Relaxed surfaces of Ti3Zr3MnSb2 (P-62m)

Miller indices refer to the conventional cell with roughly a = 7.6 Å, c = 3.6 Å. A slab's termination, or an adsorbate's site, needn't be the most stable one. Unless it was free, the lattice is the bulk crystal's, which may come from another functional.

A (11-21) slab (8 Mn, 16 Sb, 24 Ti and 24 Zr atoms), relaxed in r2SCAN with the first 36 atoms held:
72
Lattice="10.5731 0 0 0 12.8055 0 0 0 24.3429" pbc="T T F"
Ti 6.366 0 10.143
Ti 1.08 6.403 10.143
Mn 3.813 0 10.235
Mn 9.1 6.403 10.235
Zr 9.631 0 10.778
Zr 4.344 6.403 10.778
Ti 1.864 1.484 10.945
Ti 7.151 4.918 10.945
Ti 7.151 7.887 10.945
Ti 1.864 11.321 10.945
Zr 4.841 2.542 11.286
Zr 10.127 3.861 11.286
Zr 10.127 8.945 11.286
Zr 4.841 10.263 11.286
Sb 7.75 2.136 11.558
Sb 2.463 4.267 11.558
Sb 2.463 8.539 11.558
Sb 7.75 10.67 11.558
Ti 3.663 0 12.785
Ti 8.95 6.403 12.785
Mn 1.11 0 12.877
Mn 6.397 6.403 12.877
Zr 6.928 0 13.421
Zr 1.641 6.403 13.421
Ti 9.734 1.484 13.587
Ti 4.447 4.918 13.587
Ti 4.447 7.887 13.587
Ti 9.734 11.321 13.587
Zr 2.138 2.542 13.929
Zr 7.424 3.861 13.929
Zr 7.424 8.945 13.929
Zr 2.138 10.263 13.929
Sb 5.046 2.136 14.2
Sb 10.333 4.267 14.2
Sb 10.333 8.539 14.2
Sb 5.046 10.67 14.2
Mn 6.387 0 7.322
Mn 1.1 6.403 7.322
Ti 8.785 0 7.947
Ti 3.498 6.403 7.947
Zr 1.851 0 8.371
Zr 7.138 6.403 8.371
Ti 4.477 1.465 8.561
Ti 9.763 4.938 8.561
Ti 9.763 7.868 8.561
Ti 4.477 11.34 8.561
Sb 10.458 2.165 8.668
Zr 7.487 2.494 8.723
Zr 2.201 3.909 8.723
Sb 5.171 4.237 8.668
Sb 5.171 8.568 8.668
Zr 2.201 8.897 8.723
Zr 7.487 10.312 8.723
Sb 10.458 10.64 8.668
Ti 1.039 0 15.435
Ti 6.326 6.403 15.435
Mn 9.041 0 15.627
Mn 3.754 6.403 15.627
Zr 4.119 0 15.926
Zr 9.406 6.403 15.926
Ti 7.153 1.523 16.045
Ti 1.867 4.88 16.045
Ti 1.867 7.926 16.045
Ti 7.153 11.282 16.045
Zr 9.999 2.513 16.444
Zr 4.712 3.89 16.444
Zr 4.712 8.915 16.444
Zr 9.999 10.293 16.444
Sb 2.312 2.146 17.003
Sb 7.599 4.257 17.003
Sb 7.599 8.549 17.003
Sb 2.312 10.66 17.003
